Relaxed structures: P6/mmm NbAu2(10-10) on Pm-3m LaAlO3(110)

8 cells of NbAu2(10-10) on 5 of LaAlO3(110), with [1-213] along [1-10]; the film is strained by +0.5% and −1.4% in the plane and +0.6% along its normal. The learned potential PET-MAD placed the film on the substrate, for up to three pairs of terminations. DFT then relaxed up to 6 Å on each side of the interface, with the rest of the substrate held and the rest of the film rigid, and the same atoms of each slab alone.

The interface (35 Al, 48 Au, 35 La, 24 Nb and 105 O atoms), relaxed in r2SCAN+rVV10:
247
Lattice="0 5.3384 0 -18.8742 0 0 0 0 44.8" pbc="T T F"
O -16.986 4.324 7.176
O -13.211 4.324 7.176
O -9.436 4.324 7.176
O -5.662 4.324 7.176
O -1.887 4.324 7.176
O -15.099 2.528 8.077
O -11.324 2.528 8.077
O -7.549 2.528 8.077
O -3.774 2.528 8.077
O 0.001 2.528 8.077
La -15.099 5.275 8.141
La -11.324 5.275 8.141
La -7.549 5.275 8.141
La -3.774 5.275 8.141
La 0.001 5.275 8.141
Al -16.985 2.824 8.25
Al -13.21 2.824 8.25
Al -9.436 2.824 8.25
Al -5.661 2.824 8.25
Al -1.886 2.824 8.25
O -16.985 1.278 9.385
O -13.21 1.278 9.385
O -9.436 1.278 9.385
O -5.661 1.278 9.385
O -1.886 1.278 9.385
O -16.987 3.895 9.703
O -13.212 3.895 9.703
O -9.437 3.895 9.703
O -5.662 3.895 9.703
O -1.887 3.895 9.703
Al -16.986 0.003 10.86
O -15.099 0.019 10.861
Al -13.211 0.003 10.86
O -11.324 0.019 10.861
Al -9.436 0.003 10.86
O -7.549 0.019 10.861
Al -5.661 0.003 10.86
O -3.775 0.019 10.861
Al -1.887 0.003 10.86
O 0 0.019 10.861
La -15.101 2.647 10.886
La -11.326 2.647 10.886
La -7.551 2.647 10.886
La -3.777 2.647 10.886
La -0.002 2.647 10.886
O -16.986 1.38 12.154
O -13.211 1.38 12.154
O -9.436 1.38 12.154
O -5.662 1.38 12.154
O -1.887 1.38 12.154
O -16.985 4.064 12.269
O -13.21 4.064 12.269
O -9.435 4.064 12.269
O -5.66 4.064 12.269
O -1.885 4.064 12.269
La -15.099 0 13.537
La -11.325 0 13.537
La -7.55 0 13.537
La -3.775 0 13.537
La 0 0 13.537
Al -16.987 2.669 13.537
O -15.099 2.669 13.537
Al -13.212 2.669 13.537
O -11.325 2.669 13.537
Al -9.437 2.669 13.537
O -7.55 2.669 13.537
Al -5.662 2.669 13.537
O -3.775 2.669 13.537
Al -1.887 2.669 13.537
O 0 2.669 13.537
O -16.987 1.335 14.871
O -13.212 1.335 14.871
O -9.437 1.335 14.871
O -5.662 1.335 14.871
O -1.887 1.335 14.871
O -16.987 4.004 14.871
O -13.212 4.004 14.871
O -9.437 4.004 14.871
O -5.662 4.004 14.871
O -1.887 4.004 14.871
Al -16.987 0 16.206
O -15.099 0 16.206
Al -13.212 0 16.206
O -11.325 0 16.206
Al -9.437 0 16.206
O -7.55 0 16.206
Al -5.662 0 16.206
O -3.775 0 16.206
Al -1.887 0 16.206
O 0 0 16.206
La -15.099 2.669 16.206
La -11.325 2.669 16.206
La -7.55 2.669 16.206
La -3.775 2.669 16.206
La 0 2.669 16.206
O -16.987 1.335 17.541
O -13.212 1.335 17.541
O -9.437 1.335 17.541
O -5.662 1.335 17.541
O -1.887 1.335 17.541
O -16.987 4.004 17.541
O -13.212 4.004 17.541
O -9.437 4.004 17.541
O -5.662 4.004 17.541
O -1.887 4.004 17.541
La -15.099 0 18.875
La -11.325 0 18.875
La -7.55 0 18.875
La -3.775 0 18.875
La 0 0 18.875
Al -16.987 2.669 18.875
O -15.099 2.669 18.875
Al -13.212 2.669 18.875
O -11.325 2.669 18.875
Al -9.437 2.669 18.875
O -7.55 2.669 18.875
Al -5.662 2.669 18.875
O -3.775 2.669 18.875
Al -1.887 2.669 18.875
O 0 2.669 18.875
O -17.001 4.108 20.113
O -5.701 1.293 20.173
O -1.866 1.339 20.236
O -13.234 1.351 20.228
O -13.251 4.023 20.172
O -9.385 4.041 20.178
O -17.001 1.409 20.311
O -9.378 1.367 20.271
O -5.704 3.963 20.264
O -1.846 3.98 20.252
O -11.325 0.009 21.392
O -3.766 5.332 21.385
La -11.308 2.624 21.545
La -15.029 2.664 21.52
La -7.598 2.679 21.491
La -3.801 2.674 21.506
La 0.002 2.655 21.478
Al -13.171 5.314 21.549
O -15.072 0.03 21.591
Al -5.606 0.023 21.587
O -0.04 0.011 21.605
Al -16.964 5.314 21.562
Al -9.478 5.314 21.599
Al -1.944 5.326 21.609
O -7.537 5.315 21.684
O -16.969 3.8 22.623
O -5.546 1.48 22.804
O -13.119 3.889 22.793
O -9.624 3.884 22.798
O -9.578 1.244 23.039
O -13.053 1.255 22.977
O -2.071 1.282 23.01
O -2.006 3.981 23.037
O -5.413 4.077 22.993
O -17.022 1.128 23.093
O -7.65 2.679 23.992
O -15.091 2.497 24.073
O -18.823 2.656 24.107
Al -16.929 2.71 24.057
Al -5.893 2.775 24.146
La -7.529 0.158 24.23
Al -1.723 2.579 24.163
Al -13.186 2.656 24.203
La -18.783 5.224 24.193
La -14.974 0.055 24.318
Al -9.468 2.775 24.306
La -11.334 5.237 24.373
O -11.321 2.633 24.607
La -3.841 0.029 24.739
O -16.87 4.14 25.157
O -5.419 1.583 25.337
O -3.056 2.76 25.304
O -13.392 4.055 25.34
O -9.267 4.381 25.34
O -5.866 4.092 25.502
Nb -11.602 1.83 26.892
Nb -4.821 2.809 26.982
Nb -14.044 3.181 27.019
Nb -9.436 0.315 27.082
Nb -2.286 1.846 27.13
Nb -16.686 4.491 27.111
Nb -0.077 0.549 27.296
Nb -7.084 4.281 27.25
Au -14.146 0.49 28.022
Au -16.491 1.814 27.984
Au -11.78 4.461 28.045
Au -7.092 1.621 28.143
Au -2.374 4.474 28.084
Au -4.722 0.324 28.184
Au -9.426 3.023 28.2
Au -0.006 3.173 28.188
Au -10.649 1.055 29.647
Au -12.957 2.44 29.592
Au -3.562 2.432 29.622
Au -15.3 3.782 29.598
Au -1.205 1.122 29.703
Au -5.921 3.677 29.664
Au -8.287 5.048 29.689
Au -17.65 5.175 29.69
Nb -5.9 1.049 30.948
Nb -15.314 1.12 30.909
Nb -8.27 2.401 30.947
Nb -17.67 2.461 30.922
Nb -10.616 3.728 30.936
Nb -1.178 3.776 30.937
Nb -12.986 5.097 30.906
Nb -3.544 5.076 30.942
Au -10.612 1.082 32.329
Au -1.175 1.082 32.329
Au -12.971 2.417 32.329
Au -3.534 2.417 32.329
Au -15.331 3.752 32.329
Au -5.894 3.752 32.329
Au -17.69 5.086 32.329
Au -8.253 5.086 32.329
Au -14.151 0.415 33.626
Au -4.714 0.415 33.626
Au -16.51 1.75 33.626
Au -7.073 1.75 33.626
Au -18.87 3.085 33.626
Au -9.433 3.085 33.626
Au -11.792 4.419 33.626
Au -2.355 4.419 33.626
Nb -18.858 0.419 35.02
Nb -9.42 0.419 35.02
Nb -11.78 1.754 35.02
Nb -2.343 1.754 35.02
Nb -14.139 3.089 35.02
Nb -4.702 3.089 35.02
Nb -16.498 4.423 35.02
Nb -7.061 4.423 35.02
Au -14.143 0.414 36.308
Au -4.706 0.414 36.308
Au -16.503 1.749 36.308
Au -7.066 1.749 36.308
Au -18.862 3.083 36.308
Au -9.425 3.083 36.308
Au -11.784 4.418 36.308
Au -2.347 4.418 36.308
Au -10.613 1.086 37.678
Au -1.176 1.086 37.678
Au -12.973 2.421 37.678
Au -3.535 2.421 37.678
Au -15.332 3.755 37.678
Au -5.895 3.755 37.678
Au -17.691 5.09 37.678
Au -8.254 5.09 37.678

The strained slab of P6/mmm NbAu2(10-10) alone (48 Au and 24 Nb atoms), relaxed in r2SCAN+rVV10:
72
Lattice="0 5.3384 0 -18.8742 0 0 0 0 24" pbc="T T F"
Nb -18.814 0.365 6.728
Nb -9.376 0.365 6.728
Nb -11.736 1.7 6.728
Nb -2.299 1.7 6.728
Nb -14.095 3.034 6.728
Nb -4.658 3.034 6.728
Nb -16.454 4.369 6.728
Nb -7.017 4.369 6.728
Au -14.095 0.365 7.629
Au -4.658 0.365 7.629
Au -16.454 1.7 7.629
Au -7.017 1.7 7.629
Au -18.814 3.034 7.629
Au -9.376 3.034 7.629
Au -11.736 4.369 7.629
Au -2.299 4.369 7.629
Au -10.556 1.032 9.208
Au -1.119 1.032 9.208
Au -12.916 2.367 9.208
Au -3.478 2.367 9.208
Au -15.275 3.701 9.208
Au -5.838 3.701 9.208
Au -17.634 5.036 9.208
Au -8.197 5.036 9.208
Nb -15.276 1.032 10.482
Nb -5.838 1.032 10.482
Nb -17.635 2.367 10.482
Nb -8.198 2.367 10.482
Nb -10.557 3.701 10.482
Nb -1.12 3.701 10.482
Nb -12.916 5.036 10.482
Nb -3.479 5.036 10.482
Au -10.558 1.031 11.883
Au -1.121 1.031 11.883
Au -12.917 2.366 11.883
Au -3.48 2.366 11.883
Au -15.277 3.7 11.883
Au -5.84 3.7 11.883
Au -17.636 5.035 11.883
Au -8.199 5.035 11.883
Au -14.097 0.364 13.18
Au -4.66 0.364 13.18
Au -16.456 1.699 13.18
Au -7.019 1.699 13.18
Au -18.816 3.034 13.18
Au -9.379 3.034 13.18
Au -11.738 4.368 13.18
Au -2.301 4.368 13.18
Nb -18.803 0.368 14.575
Nb -9.366 0.368 14.575
Nb -11.726 1.703 14.575
Nb -2.288 1.703 14.575
Nb -14.085 3.037 14.575
Nb -4.648 3.037 14.575
Nb -16.444 4.372 14.575
Nb -7.007 4.372 14.575
Au -14.089 0.363 15.862
Au -4.652 0.363 15.862
Au -16.448 1.697 15.862
Au -7.011 1.697 15.862
Au -18.808 3.032 15.862
Au -9.371 3.032 15.862
Au -11.73 4.367 15.862
Au -2.293 4.367 15.862
Au -10.559 1.035 17.233
Au -1.122 1.035 17.233
Au -12.918 2.369 17.233
Au -3.481 2.369 17.233
Au -15.278 3.704 17.233
Au -5.841 3.704 17.233
Au -17.637 5.039 17.233
Au -8.2 5.039 17.233

The interface (35 Al, 48 Au, 35 La, 24 Nb and 105 O atoms), relaxed in r2SCAN+rVV10:
247
Lattice="0 5.3384 0 -18.8742 0 0 0 0 44.8" pbc="T T F"
O -16.986 4.324 7.112
O -13.211 4.324 7.112
O -9.436 4.324 7.112
O -5.662 4.324 7.112
O -1.887 4.324 7.112
O -15.099 2.528 8.013
O -11.324 2.528 8.013
O -7.549 2.528 8.013
O -3.774 2.528 8.013
O 0.001 2.528 8.013
La -15.099 5.275 8.077
La -11.324 5.275 8.077
La -7.549 5.275 8.077
La -3.774 5.275 8.077
La 0.001 5.275 8.077
Al -16.985 2.824 8.186
Al -13.21 2.824 8.186
Al -9.436 2.824 8.186
Al -5.661 2.824 8.186
Al -1.886 2.824 8.186
O -16.985 1.278 9.321
O -13.21 1.278 9.321
O -9.436 1.278 9.321
O -5.661 1.278 9.321
O -1.886 1.278 9.321
O -16.987 3.895 9.639
O -13.212 3.895 9.639
O -9.437 3.895 9.639
O -5.662 3.895 9.639
O -1.887 3.895 9.639
Al -16.986 0.003 10.796
O -15.099 0.019 10.797
Al -13.211 0.003 10.796
O -11.324 0.019 10.797
Al -9.436 0.003 10.796
O -7.549 0.019 10.797
Al -5.661 0.003 10.796
O -3.775 0.019 10.797
Al -1.887 0.003 10.796
O 0 0.019 10.797
La -15.101 2.647 10.822
La -11.326 2.647 10.822
La -7.551 2.647 10.822
La -3.777 2.647 10.822
La -0.002 2.647 10.822
O -16.986 1.38 12.09
O -13.211 1.38 12.09
O -9.436 1.38 12.09
O -5.662 1.38 12.09
O -1.887 1.38 12.09
O -16.985 4.064 12.205
O -13.21 4.064 12.205
O -9.435 4.064 12.205
O -5.66 4.064 12.205
O -1.885 4.064 12.205
La -15.099 0 13.473
La -11.325 0 13.473
La -7.55 0 13.473
La -3.775 0 13.473
La 0 0 13.473
Al -16.987 2.669 13.473
O -15.099 2.669 13.473
Al -13.212 2.669 13.473
O -11.325 2.669 13.473
Al -9.437 2.669 13.473
O -7.55 2.669 13.473
Al -5.662 2.669 13.473
O -3.775 2.669 13.473
Al -1.887 2.669 13.473
O 0 2.669 13.473
O -16.987 1.335 14.807
O -13.212 1.335 14.807
O -9.437 1.335 14.807
O -5.662 1.335 14.807
O -1.887 1.335 14.807
O -16.987 4.004 14.807
O -13.212 4.004 14.807
O -9.437 4.004 14.807
O -5.662 4.004 14.807
O -1.887 4.004 14.807
Al -16.987 0 16.142
O -15.099 0 16.142
Al -13.212 0 16.142
O -11.325 0 16.142
Al -9.437 0 16.142
O -7.55 0 16.142
Al -5.662 0 16.142
O -3.775 0 16.142
Al -1.887 0 16.142
O 0 0 16.142
La -15.099 2.669 16.142
La -11.325 2.669 16.142
La -7.55 2.669 16.142
La -3.775 2.669 16.142
La 0 2.669 16.142
O -16.987 1.335 17.476
O -13.212 1.335 17.476
O -9.437 1.335 17.476
O -5.662 1.335 17.476
O -1.887 1.335 17.476
O -16.987 4.004 17.476
O -13.212 4.004 17.476
O -9.437 4.004 17.476
O -5.662 4.004 17.476
O -1.887 4.004 17.476
La -15.099 0 18.811
La -11.325 0 18.811
La -7.55 0 18.811
La -3.775 0 18.811
La 0 0 18.811
Al -16.987 2.669 18.811
O -15.099 2.669 18.811
Al -13.212 2.669 18.811
O -11.325 2.669 18.811
Al -9.437 2.669 18.811
O -7.55 2.669 18.811
Al -5.662 2.669 18.811
O -3.775 2.669 18.811
Al -1.887 2.669 18.811
O 0 2.669 18.811
O -1.892 4.12 20.032
O -13.182 4.092 20.063
O -9.477 4.088 20.061
O -16.978 1.327 20.161
O -5.684 1.324 20.162
O -13.241 1.407 20.232
O -9.4 1.402 20.228
O -1.884 1.43 20.241
O -16.997 3.986 20.18
O -5.638 3.985 20.169
La -11.323 2.666 21.429
Al -16.992 0.011 21.513
O 0.002 0.016 21.492
O -11.321 0.092 21.511
O -3.781 0.05 21.488
La -7.524 2.633 21.509
La -18.856 2.672 21.479
La -15.124 2.657 21.501
La -3.804 2.657 21.457
O -15.105 5.315 21.487
Al -13.225 5.329 21.491
Al -9.418 5.319 21.488
O -7.542 5.28 21.473
Al -5.673 5.326 21.503
Al -1.877 5.33 21.477
O -13.156 3.849 22.609
O -9.474 3.835 22.612
O -1.933 3.827 22.555
O -5.705 1.298 22.903
O -16.979 1.357 22.889
O -5.626 4.003 22.862
O -17 4.076 22.889
O -13.306 1.179 23.039
O -9.333 1.166 23.022
O -1.859 1.159 23.024
Al -9.432 2.723 24.049
O -0.02 2.692 24.038
Al -1.913 2.763 24.01
O -11.325 2.486 24.085
O -3.757 2.566 24.059
O -15.11 2.714 24.081
Al -13.216 2.75 24.054
O -7.53 2.667 24.121
La -11.307 5.319 24.143
La -3.794 5.326 24.115
Al -5.626 2.68 24.19
Al -16.994 2.753 24.16
La -15.13 5.281 24.236
La -18.848 0.029 24.27
La -7.511 5.221 24.274
O -13.193 4.214 25.112
O -9.46 4.191 25.13
O -1.903 4.294 25.064
O -5.609 3.946 25.567
O -17.107 4.018 25.625
Au -17.282 1.697 26.626
Au -1.137 2.448 26.554
Au -5.349 0.975 26.698
Au -8.04 1.644 26.752
Au -14.669 1.082 27.003
Au -10.186 3.281 26.977
Au -12.462 4.846 27.04
Au -2.864 4.676 27.113
Nb -5.58 3.531 27.55
Nb -17.049 4.523 27.615
Nb -10.188 0.732 28.318
Nb -3.152 1.986 28.337
Nb -12.393 2.083 28.338
Nb -7.719 4.716 28.345
Nb -0.618 0.655 28.399
Nb -14.848 3.451 28.385
Au -0.631 3.4 29.333
Au -17.192 2.04 29.404
Au -5.394 0.628 29.469
Au -7.669 2.08 29.491
Au -14.877 0.694 29.682
Au -10.052 3.402 29.654
Au -12.467 4.738 29.677
Au -3.013 4.687 29.727
Au -18.345 0.031 30.913
Au -8.873 0.106 30.944
Au -1.786 1.454 30.928
Au -4.249 2.628 30.925
Au -16.05 3.977 30.939
Au -6.557 4.038 30.95
Au -11.261 1.401 30.968
Au -13.647 2.715 30.963
Nb -13.637 0.041 32.292
Nb -4.2 0.041 32.292
Nb -15.996 1.376 32.292
Nb -6.559 1.376 32.292
Nb -18.355 2.71 32.292
Nb -8.918 2.71 32.292
Nb -11.277 4.045 32.292
Nb -1.84 4.045 32.292
Au -18.357 0.039 33.629
Au -8.92 0.039 33.629
Au -11.28 1.374 33.629
Au -1.842 1.374 33.629
Au -13.639 2.708 33.629
Au -4.202 2.708 33.629
Au -15.998 4.043 33.629
Au -6.561 4.043 33.629
Au -14.816 0.706 34.955
Au -5.379 0.706 34.955
Au -17.175 2.04 34.955
Au -7.738 2.04 34.955
Au -10.097 3.375 34.955
Au -0.66 3.375 34.955
Au -12.457 4.709 34.955
Au -3.019 4.709 34.955
Nb -10.097 0.706 36.308
Nb -0.659 0.706 36.308
Nb -12.456 2.04 36.308
Nb -3.019 2.04 36.308
Nb -14.815 3.375 36.308
Nb -5.378 3.375 36.308
Nb -17.174 4.709 36.308
Nb -7.737 4.709 36.308
Au -14.817 0.702 37.677
Au -5.38 0.702 37.677
Au -17.176 2.037 37.677
Au -7.739 2.037 37.677
Au -10.098 3.371 37.677
Au -0.661 3.371 37.677
Au -12.458 4.706 37.677
Au -3.021 4.706 37.677

The strained slab of P6/mmm NbAu2(10-10) alone (48 Au and 24 Nb atoms), relaxed in r2SCAN+rVV10:
72
Lattice="0 5.3384 0 -18.8742 0 0 0 0 24" pbc="T T F"
Au -14.736 0.903 6.583
Au -5.298 0.903 6.583
Au -17.095 2.238 6.583
Au -7.658 2.238 6.583
Au -10.017 3.572 6.583
Au -0.58 3.572 6.583
Au -12.376 4.907 6.583
Au -2.939 4.907 6.583
Nb -10.016 0.904 7.987
Nb -0.579 0.904 7.987
Nb -12.376 2.239 7.987
Nb -2.938 2.239 7.987
Nb -14.735 3.573 7.987
Nb -5.298 3.573 7.987
Nb -17.094 4.908 7.987
Nb -7.657 4.908 7.987
Au -14.735 0.904 9.306
Au -5.298 0.904 9.306
Au -17.094 2.239 9.306
Au -7.657 2.239 9.306
Au -10.017 3.574 9.306
Au -0.58 3.574 9.306
Au -12.376 4.908 9.306
Au -2.939 4.908 9.306
Au -18.274 0.237 10.656
Au -8.837 0.237 10.656
Au -11.197 1.571 10.656
Au -1.76 1.571 10.656
Au -13.556 2.906 10.656
Au -4.119 2.906 10.656
Au -15.915 4.241 10.656
Au -6.478 4.241 10.656
Nb -13.556 0.237 12.004
Nb -4.119 0.237 12.004
Nb -15.915 1.571 12.004
Nb -6.478 1.571 12.004
Nb -18.275 2.906 12.004
Nb -8.838 2.906 12.004
Nb -11.197 4.241 12.004
Nb -1.76 4.241 12.004
Au -18.277 0.235 13.34
Au -8.84 0.235 13.34
Au -11.199 1.57 13.34
Au -1.762 1.57 13.34
Au -13.558 2.904 13.34
Au -4.121 2.904 13.34
Au -15.918 4.239 13.34
Au -6.48 4.239 13.34
Au -14.735 0.901 14.666
Au -5.298 0.901 14.666
Au -17.095 2.236 14.666
Au -7.657 2.236 14.666
Au -10.017 3.57 14.666
Au -0.58 3.57 14.666
Au -12.376 4.905 14.666
Au -2.939 4.905 14.666
Nb -10.016 0.901 16.02
Nb -0.579 0.901 16.02
Nb -12.375 2.236 16.02
Nb -2.938 2.236 16.02
Nb -14.734 3.57 16.02
Nb -5.297 3.57 16.02
Nb -17.094 4.905 16.02
Nb -7.657 4.905 16.02
Au -14.736 0.898 17.389
Au -5.299 0.898 17.389
Au -17.096 2.232 17.389
Au -7.658 2.232 17.389
Au -10.018 3.567 17.389
Au -0.581 3.567 17.389
Au -12.377 4.902 17.389
Au -2.94 4.902 17.389

The interface (35 Al, 48 Au, 35 La, 24 Nb and 105 O atoms), relaxed in r2SCAN+rVV10:
247
Lattice="0 5.3384 0 -18.8742 0 0 0 0 44.8" pbc="T T F"
O -16.986 4.324 7.172
O -13.211 4.324 7.172
O -9.436 4.324 7.172
O -5.662 4.324 7.172
O -1.887 4.324 7.172
O -15.099 2.528 8.073
O -11.324 2.528 8.073
O -7.549 2.528 8.073
O -3.774 2.528 8.073
O 0.001 2.528 8.073
La -15.099 5.275 8.137
La -11.324 5.275 8.137
La -7.549 5.275 8.137
La -3.774 5.275 8.137
La 0.001 5.275 8.137
Al -16.985 2.824 8.246
Al -13.21 2.824 8.246
Al -9.436 2.824 8.246
Al -5.661 2.824 8.246
Al -1.886 2.824 8.246
O -16.985 1.278 9.381
O -13.21 1.278 9.381
O -9.436 1.278 9.381
O -5.661 1.278 9.381
O -1.886 1.278 9.381
O -16.987 3.895 9.699
O -13.212 3.895 9.699
O -9.437 3.895 9.699
O -5.662 3.895 9.699
O -1.887 3.895 9.699
Al -16.986 0.003 10.856
O -15.099 0.019 10.857
Al -13.211 0.003 10.856
O -11.324 0.019 10.857
Al -9.436 0.003 10.856
O -7.549 0.019 10.857
Al -5.661 0.003 10.856
O -3.775 0.019 10.857
Al -1.887 0.003 10.856
O 0 0.019 10.857
La -15.101 2.647 10.882
La -11.326 2.647 10.882
La -7.551 2.647 10.882
La -3.777 2.647 10.882
La -0.002 2.647 10.882
O -16.986 1.38 12.15
O -13.211 1.38 12.15
O -9.436 1.38 12.15
O -5.662 1.38 12.15
O -1.887 1.38 12.15
O -16.985 4.064 12.265
O -13.21 4.064 12.265
O -9.435 4.064 12.265
O -5.66 4.064 12.265
O -1.885 4.064 12.265
La -15.099 0 13.533
La -11.325 0 13.533
La -7.55 0 13.533
La -3.775 0 13.533
La 0 0 13.533
Al -16.987 2.669 13.533
O -15.099 2.669 13.533
Al -13.212 2.669 13.533
O -11.325 2.669 13.533
Al -9.437 2.669 13.533
O -7.55 2.669 13.533
Al -5.662 2.669 13.533
O -3.775 2.669 13.533
Al -1.887 2.669 13.533
O 0 2.669 13.533
O -16.987 1.335 14.867
O -13.212 1.335 14.867
O -9.437 1.335 14.867
O -5.662 1.335 14.867
O -1.887 1.335 14.867
O -16.987 4.004 14.867
O -13.212 4.004 14.867
O -9.437 4.004 14.867
O -5.662 4.004 14.867
O -1.887 4.004 14.867
Al -16.987 0 16.202
O -15.099 0 16.202
Al -13.212 0 16.202
O -11.325 0 16.202
Al -9.437 0 16.202
O -7.55 0 16.202
Al -5.662 0 16.202
O -3.775 0 16.202
Al -1.887 0 16.202
O 0 0 16.202
La -15.099 2.669 16.202
La -11.325 2.669 16.202
La -7.55 2.669 16.202
La -3.775 2.669 16.202
La 0 2.669 16.202
O -16.987 1.335 17.537
O -13.212 1.335 17.537
O -9.437 1.335 17.537
O -5.662 1.335 17.537
O -1.887 1.335 17.537
O -16.987 4.004 17.537
O -13.212 4.004 17.537
O -9.437 4.004 17.537
O -5.662 4.004 17.537
O -1.887 4.004 17.537
La -15.099 0 18.871
La -11.325 0 18.871
La -7.55 0 18.871
La -3.775 0 18.871
La 0 0 18.871
Al -16.987 2.669 18.871
O -15.099 2.669 18.871
Al -13.212 2.669 18.871
O -11.325 2.669 18.871
Al -9.437 2.669 18.871
O -7.55 2.669 18.871
Al -5.662 2.669 18.871
O -3.775 2.669 18.871
Al -1.887 2.669 18.871
O 0 2.669 18.871
O -16.995 4.066 20.143
O -13.198 4.062 20.149
O -9.473 4.074 20.134
O -5.638 4.073 20.134
O -1.881 4.064 20.15
O -16.965 1.392 20.285
O -13.237 1.386 20.272
O -9.434 1.394 20.271
O -5.658 1.395 20.296
O -1.889 1.381 20.264
La -15.091 2.643 21.545
La -11.318 2.662 21.485
La -3.792 2.653 21.534
La -0.009 2.651 21.511
O -7.553 5.317 21.504
O -18.859 0.05 21.551
Al -9.411 -0.001 21.553
O -3.781 0.02 21.587
Al -1.883 0.002 21.555
O -11.331 0.076 21.554
La -7.54 2.641 21.573
Al -16.977 5.323 21.557
O -15.1 5.315 21.559
Al -13.225 5.333 21.554
Al -5.691 5.309 21.572
O -5.659 3.825 22.703
O -17.015 3.87 22.723
O -13.17 3.882 22.721
O -9.506 3.883 22.691
O -1.833 3.9 22.716
O -1.871 1.237 23.038
O -16.942 1.214 23.089
O -13.263 1.233 23.063
O -9.377 1.24 23.056
O -5.735 1.202 23.098
Al -16.993 2.757 24.136
Al -9.457 2.799 24.11
Al -1.882 2.781 24.116
O -3.742 2.575 24.174
Al -13.183 2.782 24.154
Al -5.657 2.76 24.209
La -11.319 5.334 24.16
La -3.819 5.295 24.241
O -11.32 2.496 24.25
O -0.007 2.501 24.256
O -15.078 2.608 24.274
O -7.597 2.639 24.318
La -18.866 5.31 24.274
La -15.101 5.258 24.372
La -7.5 0.008 24.592
O -1.857 4.234 25.244
O -13.16 4.277 25.23
O -9.512 4.252 25.226
O -5.633 4.255 25.223
O -17.023 4.168 25.276
Au -5.54 1.484 26.837
Au -15.003 1.559 27.107
Au -12.735 0.031 27.163
Au -7.841 2.795 27.204
Au -17.335 2.922 27.156
Au -10.263 4.106 27.307
Au -0.909 4.147 27.303
Au -3.298 0.114 27.361
Au -18.452 0.843 28.492
Au -9.042 0.806 28.544
Au -11.466 2.017 28.508
Au -4.412 3.318 28.533
Au -16.081 4.856 28.531
Au -6.656 4.862 28.482
Au -1.991 2.082 28.594
Au -13.794 3.403 28.611
Nb -13.781 0.77 29.796
Nb -6.72 2.115 29.807
Nb -16.18 2.156 29.793
Nb -18.528 3.495 29.805
Nb -9.074 3.453 29.822
Nb -11.423 4.749 29.816
Nb -4.379 0.756 29.861
Nb -1.986 4.767 29.878
Au -18.514 0.783 31.21
Au -9.079 0.775 31.239
Au -11.435 2.107 31.22
Au -4.359 3.443 31.234
Au -16.157 4.784 31.23
Au -6.722 4.78 31.209
Au -1.997 2.11 31.268
Au -13.797 3.447 31.277
Au -12.621 0.112 32.558
Au -3.184 0.112 32.558
Au -14.981 1.446 32.558
Au -5.544 1.446 32.558
Au -17.34 2.781 32.558
Au -7.903 2.781 32.558
Au -10.262 4.115 32.558
Au -0.825 4.115 32.558
Nb -17.334 0.112 33.906
Nb -7.897 0.112 33.906
Nb -10.257 1.447 33.906
Nb -0.819 1.447 33.906
Nb -12.616 2.781 33.906
Nb -3.179 2.781 33.906
Nb -14.975 4.116 33.906
Nb -5.538 4.116 33.906
Au -12.614 0.114 35.213
Au -3.177 0.114 35.213
Au -14.973 1.448 35.213
Au -5.536 1.448 35.213
Au -17.333 2.783 35.213
Au -7.896 2.783 35.213
Au -10.255 4.117 35.213
Au -0.818 4.117 35.213
Au -18.511 0.785 36.843
Au -9.073 0.785 36.843
Au -11.433 2.119 36.843
Au -1.996 2.119 36.843
Au -13.792 3.454 36.843
Au -4.355 3.454 36.843
Au -16.151 4.788 36.843
Au -6.714 4.788 36.843
Nb -13.789 0.784 37.668
Nb -4.351 0.784 37.668
Nb -16.148 2.119 37.668
Nb -6.711 2.119 37.668
Nb -18.507 3.453 37.668
Nb -9.07 3.453 37.668
Nb -11.429 4.788 37.668
Nb -1.992 4.788 37.668

The strained slab of P6/mmm NbAu2(10-10) alone (48 Au and 24 Nb atoms), relaxed in r2SCAN+rVV10:
72
Lattice="0 5.3384 0 -18.8742 0 0 0 0 24" pbc="T T F"
Au -12.675 0.119 6.779
Au -3.238 0.12 6.779
Au -15.035 1.454 6.779
Au -5.597 1.454 6.779
Au -17.394 2.789 6.779
Au -7.957 2.789 6.779
Au -10.316 4.123 6.779
Au -0.879 4.123 6.779
Au -18.496 0.741 8.107
Au -9.059 0.741 8.107
Au -11.418 2.075 8.107
Au -1.981 2.075 8.107
Au -13.777 3.41 8.107
Au -4.34 3.41 8.107
Au -16.137 4.745 8.107
Au -6.699 4.745 8.107
Nb -13.798 0.75 9.383
Nb -4.361 0.75 9.383
Nb -16.157 2.085 9.383
Nb -6.72 2.085 9.383
Nb -18.517 3.42 9.383
Nb -9.08 3.42 9.383
Nb -11.439 4.754 9.383
Nb -2.002 4.754 9.383
Au -18.515 0.749 10.802
Au -9.078 0.749 10.802
Au -11.437 2.084 10.802
Au -2 2.084 10.802
Au -13.797 3.418 10.802
Au -4.36 3.418 10.802
Au -16.156 4.753 10.802
Au -6.719 4.753 10.802
Au -12.624 0.086 12.121
Au -3.187 0.086 12.121
Au -14.983 1.42 12.121
Au -5.546 1.42 12.121
Au -17.342 2.755 12.121
Au -7.905 2.755 12.121
Au -10.265 4.089 12.121
Au -0.828 4.089 12.121
Nb -17.337 0.086 13.469
Nb -7.9 0.086 13.469
Nb -10.259 1.421 13.469
Nb -0.822 1.421 13.469
Nb -12.618 2.755 13.469
Nb -3.181 2.755 13.469
Nb -14.977 4.09 13.469
Nb -5.54 4.09 13.469
Au -12.616 0.088 14.775
Au -3.179 0.088 14.775
Au -14.976 1.422 14.775
Au -5.539 1.422 14.775
Au -17.335 2.757 14.775
Au -7.898 2.757 14.775
Au -10.257 4.091 14.775
Au -0.82 4.091 14.775
Au -18.513 0.759 16.406
Au -9.076 0.759 16.406
Au -11.435 2.093 16.406
Au -1.998 2.093 16.406
Au -13.794 3.428 16.406
Au -4.357 3.428 16.406
Au -16.154 4.762 16.406
Au -6.717 4.762 16.406
Nb -13.791 0.758 17.231
Nb -4.354 0.758 17.231
Nb -16.15 2.093 17.231
Nb -6.713 2.093 17.231
Nb -18.509 3.427 17.231
Nb -9.072 3.427 17.231
Nb -11.432 4.762 17.231
Nb -1.995 4.762 17.231
